Relaxed structures: F-43m GaN(110) on P-3m1 HfS2(0001)

4 cells of GaN(110) on 5 of HfS2(0001), with [1-10] along [1-100]; the film is strained by +0.9% and −1.1% in the plane and −0.1% along its normal. The learned potential PET-MAD placed the film on the substrate, for up to three pairs of terminations. DFT then relaxed up to 6 Å on each side of the interface, with the rest of the substrate held and the rest of the film rigid, and the same atoms of each slab alone.

The strained slab of F-43m GaN(110) alone (48 Ga and 48 N atoms), relaxed in r2SCAN+rVV10:
96
Lattice="0 6.287 0 -9.0746 -3.1435 0 0 0 30.72" pbc="T T F"
N -8.574 -2.659 6.62
N -8.574 0.484 6.62
N -4.037 0.484 6.62
N -4.037 3.627 6.62
Ga -4.955 -1.088 6.851
Ga -4.955 2.056 6.851
Ga -0.417 2.056 6.851
Ga -0.417 5.199 6.851
N -6.311 -1.087 8.218
Ga -7.428 0.484 8.178
Ga -2.89 0.484 8.178
N -6.311 2.056 8.218
N -1.773 2.056 8.218
Ga -7.428 3.628 8.178
Ga -2.89 3.628 8.178
N -1.773 5.2 8.218
N -8.562 -2.659 9.806
Ga -5.164 -1.087 9.826
N -8.562 0.485 9.805
N -4.024 0.485 9.806
Ga -5.164 2.056 9.826
Ga -0.627 2.057 9.826
N -4.024 3.628 9.806
Ga -0.627 5.2 9.825
N -6.301 -1.087 11.395
Ga -7.441 0.485 11.387
Ga -2.903 0.485 11.387
N -6.301 2.057 11.395
N -1.764 2.057 11.395
Ga -7.441 3.628 11.387
Ga -2.903 3.628 11.387
N -1.764 5.2 11.394
N -8.566 -2.659 12.975
Ga -5.169 -1.087 12.975
N -8.566 0.485 12.975
N -4.029 0.485 12.975
Ga -5.169 2.057 12.975
Ga -0.632 2.057 12.975
N -4.029 3.628 12.975
Ga -0.632 5.2 12.975
N -6.298 -1.087 14.563
Ga -7.438 0.485 14.563
Ga -2.9 0.485 14.563
N -6.298 2.057 14.563
N -1.76 2.057 14.563
Ga -7.438 3.628 14.563
Ga -2.9 3.628 14.563
N -1.76 5.2 14.563
N -8.566 -2.659 16.151
Ga -5.169 -1.087 16.152
N -8.566 0.485 16.151
N -4.029 0.485 16.151
Ga -5.169 2.057 16.152
Ga -0.632 2.057 16.152
N -4.029 3.628 16.151
Ga -0.632 5.2 16.152
N -6.298 -1.087 17.74
Ga -7.438 0.485 17.74
Ga -2.9 0.485 17.74
N -6.298 2.057 17.74
N -1.76 2.057 17.74
Ga -7.438 3.628 17.74
Ga -2.9 3.628 17.74
N -1.76 5.2 17.74
N -8.566 -2.659 19.328
Ga -5.169 -1.087 19.328
N -8.566 0.485 19.328
N -4.029 0.485 19.328
Ga -5.169 2.057 19.328
Ga -0.632 2.057 19.328
N -4.029 3.628 19.328
Ga -0.632 5.2 19.328
N -6.288 -1.087 20.918
Ga -7.428 0.485 20.89
Ga -2.891 0.485 20.89
N -6.288 2.056 20.918
N -1.751 2.056 20.918
Ga -7.428 3.628 20.89
Ga -2.891 3.628 20.89
N -1.751 5.2 20.918
N -8.575 -2.66 22.5
Ga -5.156 -1.087 22.543
N -8.575 0.484 22.5
N -4.038 0.484 22.5
Ga -5.156 2.056 22.543
Ga -0.618 2.056 22.543
N -4.038 3.627 22.5
Ga -0.618 5.2 22.543
Ga -7.221 0.483 23.861
Ga -2.683 0.483 23.861
Ga -7.221 3.627 23.861
Ga -2.683 3.627 23.861
N -6.307 -1.089 24.096
N -6.307 2.055 24.096
N -1.77 2.055 24.096
N -1.77 5.198 24.096
